Relaxed structures: P63/mmc GaS(0001) on P-3m1 La2O2S(0001)

4 cells of GaS(0001) on 3 of La2O2S(0001), with [2-1-10] along [1-100]; the film is strained by −2.2% and −2.2% in the plane and +1.5% along its normal. The learned potential PET-MAD placed the film on the substrate, for up to three pairs of terminations. DFT then relaxed up to 6 Å on each side of the interface, with the rest of the substrate held and the rest of the film rigid, and the same atoms of each slab alone.

The interface (24 Ga, 18 La, 18 O and 33 S atoms), relaxed in r2SCAN+rVV10:
93
Lattice="0 7.0017 0 -6.0636 -3.5008 0 0 0 56" pbc="T T F"
O -2.026 -1.17 6.909
O -4.048 2.33 6.909
O -0.005 2.33 6.909
La -4.048 -2.337 7.478
La -2.027 1.164 7.478
La -0.006 4.665 7.478
S -4.047 0 9.445
S -0.005 0.001 9.445
S -2.026 3.501 9.445
La -2.028 -1.17 11.402
La -4.049 2.331 11.402
La -0.007 2.331 11.402
O -4.042 -2.334 12.034
O -2.021 1.167 12.034
O 0 4.668 12.034
O -2.021 -1.167 13.815
O -4.042 2.334 13.815
O 0 2.334 13.815
La -4.042 -2.334 14.449
La -2.021 1.167 14.449
La 0 4.668 14.449
S -4.042 0 16.39
S 0 0 16.39
S -2.021 3.501 16.39
La -2.021 -1.167 18.331
La -4.042 2.334 18.331
La 0 2.334 18.331
O -4.042 -2.334 18.966
O -2.021 1.167 18.966
O 0 4.668 18.966
O -2.021 -1.167 20.746
O -4.042 2.334 20.746
O 0 2.334 20.746
La -4.042 -2.333 21.381
La -2.021 1.167 21.381
La 0.001 4.668 21.381
S -6.063 -3.5 23.323
S -4.04 0.002 23.318
S -2.021 3.502 23.324
La -6.058 -1.163 25.265
La -2.022 -1.161 25.263
La -4.039 2.33 25.263
O -4.041 -2.304 25.815
O -6.038 1.155 25.816
O -2.04 1.157 25.823
S -3.916 0.094 28.724
S -0.856 1.862 28.745
S -3.912 3.564 28.755
S -0.911 5.365 28.754
Ga -5.935 -3.403 29.863
Ga -2.924 -1.657 29.86
Ga -5.93 0.114 29.853
Ga -2.89 1.828 29.855
Ga -5.934 -3.403 32.295
Ga -2.908 -1.654 32.293
Ga -5.932 0.102 32.29
Ga -2.897 1.842 32.291
S -3.912 0.097 33.399
S -0.88 1.847 33.399
S -3.912 3.598 33.399
S -0.88 5.348 33.399
S -5.932 -3.403 36.593
S -2.901 -1.653 36.593
S -5.932 0.098 36.593
S -2.901 1.848 36.593
Ga -3.91 0.099 37.702
Ga -0.879 1.849 37.702
Ga -3.91 3.599 37.702
Ga -0.879 5.35 37.702
Ga -3.909 0.1 40.139
Ga -0.878 1.851 40.139
Ga -3.909 3.601 40.139
Ga -0.878 5.352 40.139
S -5.93 -3.4 41.248
S -2.898 -1.649 41.248
S -5.93 0.101 41.248
S -2.898 1.852 41.248
S -3.908 0.1 44.444
S -0.877 1.85 44.444
S -3.908 3.6 44.444
S -0.877 5.351 44.444
Ga -5.928 -3.402 45.553
Ga -2.897 -1.651 45.553
Ga -5.928 0.099 45.553
Ga -2.897 1.849 45.553
Ga -5.937 -3.402 47.994
Ga -2.905 -1.652 47.994
Ga -5.937 0.099 47.994
Ga -2.905 1.849 47.994
S -3.916 0.099 49.106
S -0.884 1.85 49.106
S -3.916 3.6 49.106
S -0.884 5.351 49.106

The strained slab of P63/mmc GaS(0001) alone (24 Ga and 24 S atoms), relaxed in r2SCAN+rVV10:
48
Lattice="0 7.0017 0 -6.0636 -3.5008 0 0 0 33.6" pbc="T T F"
S -3.909 0.102 6.615
S -0.878 1.852 6.615
S -3.909 3.603 6.615
S -0.878 5.353 6.615
Ga -5.931 -3.4 7.727
Ga -2.899 -1.649 7.727
Ga -5.931 0.101 7.727
Ga -2.899 1.852 7.727
Ga -5.922 -3.398 10.168
Ga -2.89 -1.648 10.168
Ga -5.922 0.102 10.168
Ga -2.89 1.853 10.168
S -3.902 0.103 11.278
S -0.87 1.854 11.278
S -3.902 3.604 11.278
S -0.87 5.355 11.278
S -5.922 -3.397 14.472
S -2.89 -1.646 14.472
S -5.922 0.104 14.472
S -2.89 1.855 14.472
Ga -3.9 0.105 15.581
Ga -0.868 1.855 15.581
Ga -3.9 3.606 15.581
Ga -0.868 5.356 15.581
Ga -3.899 0.107 18.018
Ga -0.867 1.857 18.018
Ga -3.899 3.608 18.018
Ga -0.867 5.358 18.018
S -5.92 -3.393 19.128
S -2.888 -1.643 19.128
S -5.92 0.108 19.128
S -2.888 1.858 19.128
S -3.898 0.106 22.323
S -0.866 1.856 22.323
S -3.898 3.607 22.323
S -0.866 5.357 22.323
Ga -5.918 -3.396 23.432
Ga -2.886 -1.645 23.432
Ga -5.918 0.105 23.432
Ga -2.886 1.856 23.432
Ga -5.927 -3.396 25.873
Ga -2.895 -1.645 25.873
Ga -5.927 0.105 25.873
Ga -2.895 1.855 25.873
S -3.906 0.106 26.985
S -0.874 1.856 26.985
S -3.906 3.607 26.985
S -0.874 5.357 26.985
